Relaxed surfaces of Tl2AlGaO4 (R3)

Miller indices refer to the conventional cell with roughly a = 5.5 Å, c = 14.3 Å. A slab's termination, or an adsorbate's site, needn't be the most stable one. Unless it was free, the lattice is the bulk crystal's, which may come from another functional.

A (10-11) slab (3 Al, 3 Ga, 12 O and 6 Tl atoms), relaxed in r2SCAN with the first 8 atoms held:
24
Lattice="5.4598 0 0 -2.7299 5.0252 0 0 0 26.7345" pbc="T T F"
Tl 0 4.876 11.69
O 3.404 3.23 12.279
Tl 0 1.549 12.789
Al 2.73 3.154 13.919
O 1.065 3.768 13.908
O 2.73 1.488 14.469
O -1.739 4.134 15.017
Ga 0 4.769 15.045
Tl 2.356 3.4 7.242
O 0.855 1.794 7.929
Tl 2.413 0.098 8.257
O 3.763 2.186 9.446
Al 0 1.662 9.452
O -2.613 4.952 9.869
O 0.948 2.643 10.633
Ga 2.718 3.235 10.562
Tl -0.037 1.257 16.007
O 0.681 4.745 16.756
Tl 2.775 2.994 17.568
Al 0.165 4.743 18.461
O 1.19 0.159 18.578
O 0.506 3.117 19.04
Ga 0.051 1.417 19.137
O 3.838 0.919 19.313

A (10-14) slab (4 Al, 4 Ga, 16 O and 8 Tl atoms), relaxed in r2SCAN with the first 14 atoms held:
32
Lattice="5.4598 0 0 0 7.9066 0 0 0 25.7521" pbc="T T F"
O 1.065 5.698 11.089
Tl 0 3.236 11.428
Al 2.73 5.198 11.447
Tl 2.73 1.214 11.487
Ga 0 7.168 11.456
O 3.721 6.629 11.794
O 2.73 4.14 12.845
O 0.674 0.193 12.907
O 3.795 1.562 13.943
Al 0 1.062 14.3
Ga 2.73 3.031 14.31
Tl 0 4.984 14.341
Tl 2.73 7.006 14.282
O 0.991 2.493 14.647
Tl 2.733 0.677 6.24
O 0.824 0.302 7.418
O 3.928 1.961 8.129
Tl 0.287 6.015 8.392
Al 0.096 1.353 8.588
O 1.061 2.803 8.957
Ga 2.821 2.999 9.051
O 5.359 0.424 10.068
O 3.427 4.338 10.059
O 3.393 4.043 15.689
O 0.024 0.078 15.756
Ga 5.272 6.615 16.834
O 1.125 5.441 17.027
Tl 2.676 1.497 17.191
Al 2.765 4.773 17.174
O 3.806 6.113 17.65
O 2.523 3.495 18.347
Tl 0.415 4.101 19.205

A (10-11) slab (5 Al, 5 Ga, 20 O and 10 Tl atoms), relaxed in r2SCAN with the first 16 atoms held:
40
Lattice="5.4598 0 0 -2.7299 5.0252 0 0 0 35.7139" pbc="T T F"
Al 2.73 3.154 13.919
O 1.065 3.768 13.908
O 2.73 1.488 14.469
O -1.739 4.134 15.017
Ga 0 4.769 15.045
Tl 0 1.334 16.179
O 0.674 4.713 16.768
Tl 2.73 3.032 17.279
O 1.065 0.226 18.398
Al 0 4.637 18.408
O 0 2.971 18.958
O 3.721 0.592 19.507
Ga 0 1.227 19.534
Tl 2.73 2.817 20.669
O 0.674 1.171 21.258
Tl 0 4.515 21.768
Tl 2.379 3.409 7.256
O 0.884 1.798 7.949
Tl 2.444 0.107 8.258
Al 0.027 1.654 9.469
O 3.789 2.177 9.464
O -2.591 4.939 9.867
Ga 2.739 3.227 10.571
O 0.971 2.633 10.653
Tl 0.013 4.844 11.687
O 3.427 3.248 12.29
Tl 0.007 1.534 12.838
Al 0.051 1.119 22.929
O 3.81 1.635 22.961
O 3.017 4.485 23.484
O 1.004 2.247 23.907
Ga 2.77 2.735 24.049
Tl -0.082 4.303 25.018
O 3.401 2.71 25.778
Tl 0.083 1 26.61
Al 2.94 2.728 27.495
O 1.237 3.132 27.687
O 3.334 1.109 28.079
Ga 0.116 4.438 28.156
O -1.573 3.971 28.285
